Relaxed structures: GaN/In0.1875Al0.25Ga0.5625N on GaN(10−10)

Each layer is strained to the substrate's lattice, and an alloy is one quasirandom cell.

Bulk In0.1875Al0.25Ga0.5625N, strained in its (10-10) plane (4 Al, 9 Ga, 3 In and 16 N atoms), relaxed in r2SCAN+rVV10:
32
Lattice="10.362 0 0 0 6.364 0 0 -3.182 5.6409" pbc="T T T"
N 0.781 1.461 0.899
Ga 3.895 1.571 0.923
N 5.875 1.587 0.916
In 9.04 1.562 0.92
Ga 3.899 4.777 0.917
N 5.846 4.779 0.904
Al 9.028 4.795 0.95
N 0.548 4.924 0.911
N 3.364 3.179 1.784
N 8.35 -0.13 1.942
Al 1.317 -0.012 1.875
N 3.236 -0.019 1.937
Ga 6.427 -0.015 1.903
In 1.268 3.217 1.904
Ga 6.502 3.202 1.866
N 8.46 3.305 1.954
N 0.668 0.004 3.689
Ga 9.069 -0.002 3.735
N 6.022 3.168 3.747
Al 3.839 0 3.772
N 5.748 0.017 3.755
In 3.923 3.155 3.785
Al 9.007 3.192 3.77
N 0.54 3.192 3.88
N 8.397 -1.596 4.571
Ga 1.288 -1.578 4.701
Ga 6.475 -1.561 4.676
N 3.231 -1.478 4.738
Ga 1.219 1.591 4.731
Ga 6.524 1.563 4.704
N 8.479 1.606 4.738
N 3.169 1.456 4.759

A superlattice of the two layers (8 Al, 50 Ga, 6 In and 64 N atoms), relaxed in r2SCAN:
128
Lattice="10.362 0 0 0 6.364 0 0 0 22.3045" pbc="T T T"
N 0.642 1.608 0.93
Ga 3.867 1.616 0.915
N 5.825 1.592 0.879
Ga 9.057 1.593 0.91
Ga 3.869 4.74 0.91
N 0.64 4.753 0.922
N 5.83 4.767 0.872
Ga 9.055 4.767 0.884
Ga 6.463 3.181 1.817
N 8.411 3.184 1.817
Ga 1.285 6.361 1.816
N 3.242 6.359 1.806
Ga 6.463 6.362 1.804
N 8.415 6.358 1.812
Ga 1.289 3.182 1.854
N 3.238 3.18 1.869
N 5.829 0.001 3.648
N 0.652 0.001 3.659
Ga 3.876 0 3.655
Ga 9.059 0 3.65
N 0.643 3.182 3.68
Ga 3.882 3.181 3.687
N 5.832 3.18 3.659
Ga 9.055 3.182 3.655
Ga 1.286 1.591 4.589
N 3.241 1.586 4.592
Ga 6.47 1.589 4.581
N 8.422 1.589 4.58
Ga 1.289 4.774 4.584
N 3.241 4.777 4.588
Ga 6.468 4.775 4.576
N 8.419 4.774 4.565
N 0.649 1.598 6.426
Ga 3.881 1.593 6.43
N 5.835 1.594 6.426
Ga 9.058 1.594 6.424
N 0.652 4.77 6.418
Ga 3.879 4.773 6.424
N 5.83 4.773 6.416
Ga 9.063 4.774 6.395
Ga 1.29 0 7.327
Ga 6.471 3.189 7.349
N 8.425 3.201 7.33
N 8.421 6.349 7.321
N 3.241 6.363 7.336
Ga 6.472 6.36 7.341
Ga 1.288 3.187 7.355
N 3.242 3.185 7.356
N 0.647 0.006 9.147
N 0.66 3.19 9.209
Ga 3.877 3.198 9.202
N 5.827 3.204 9.194
Ga 9.063 3.211 9.169
N 5.831 6.349 9.182
Ga 9.058 6.346 9.155
Ga 3.884 6.354 9.166
N 8.368 1.595 9.95
Ga 1.331 1.57 10.079
N 3.282 1.576 10.097
Ga 6.44 1.59 10.088
Ga 1.267 4.812 10.121
N 3.228 4.795 10.121
Ga 6.487 4.78 10.131
N 8.446 4.78 10.186
N 0.785 1.443 11.91
Ga 3.911 1.548 11.946
In 9.04 1.563 11.94
Ga 3.911 4.812 11.945
N 0.559 4.94 11.933
N 5.887 1.586 11.976
N 5.85 4.785 11.975
Al 9.036 4.803 12.006
N 3.36 3.183 12.761
In 1.26 3.211 12.909
Ga 6.514 3.203 12.911
Al 1.321 6.354 12.915
N 8.476 3.302 12.997
N 8.362 6.244 12.989
N 3.237 6.352 12.987
Ga 6.439 6.353 12.961
N 0.671 0.004 14.725
Al 3.845 0.002 14.811
N 5.754 0.016 14.802
In 3.914 3.159 14.779
N 6.016 3.168 14.786
Al 9.018 3.191 14.812
Ga 9.074 6.363 14.783
N 0.553 3.191 14.901
N 8.404 4.765 15.62
Ga 6.524 1.567 15.74
Ga 1.291 4.785 15.734
Ga 6.477 4.799 15.716
N 3.176 1.465 15.781
Ga 1.227 1.589 15.76
N 8.481 1.608 15.777
N 3.235 4.882 15.766
Ga 3.898 1.592 17.582
N 5.845 1.591 17.573
Al 9.034 1.61 17.622
N 0.554 1.732 17.58
N 0.779 4.647 17.573
In 9.036 4.742 17.62
Ga 3.897 4.754 17.594
N 5.88 4.769 17.594
Ga 6.505 0.022 18.54
Al 1.318 3.165 18.532
N 3.364 6.362 18.463
In 1.266 0.032 18.599
N 8.468 0.136 18.647
N 8.349 3.032 18.622
N 3.236 3.16 18.593
Ga 6.427 3.158 18.567
N 0.66 3.177 20.332
Al 3.84 3.173 20.42
N 5.751 3.176 20.41
Ga 9.067 3.151 20.414
N 6.024 6.363 20.415
Al 9.014 0.021 20.466
In 3.921 6.359 20.472
N 0.547 0 20.593
Ga 6.507 4.735 21.34
N 8.456 4.777 21.32
Ga 1.247 1.627 21.393
Ga 6.504 1.621 21.353
N 8.449 1.578 21.376
N 3.188 1.726 21.407
N 3.188 4.626 21.401
Ga 1.244 4.732 21.382
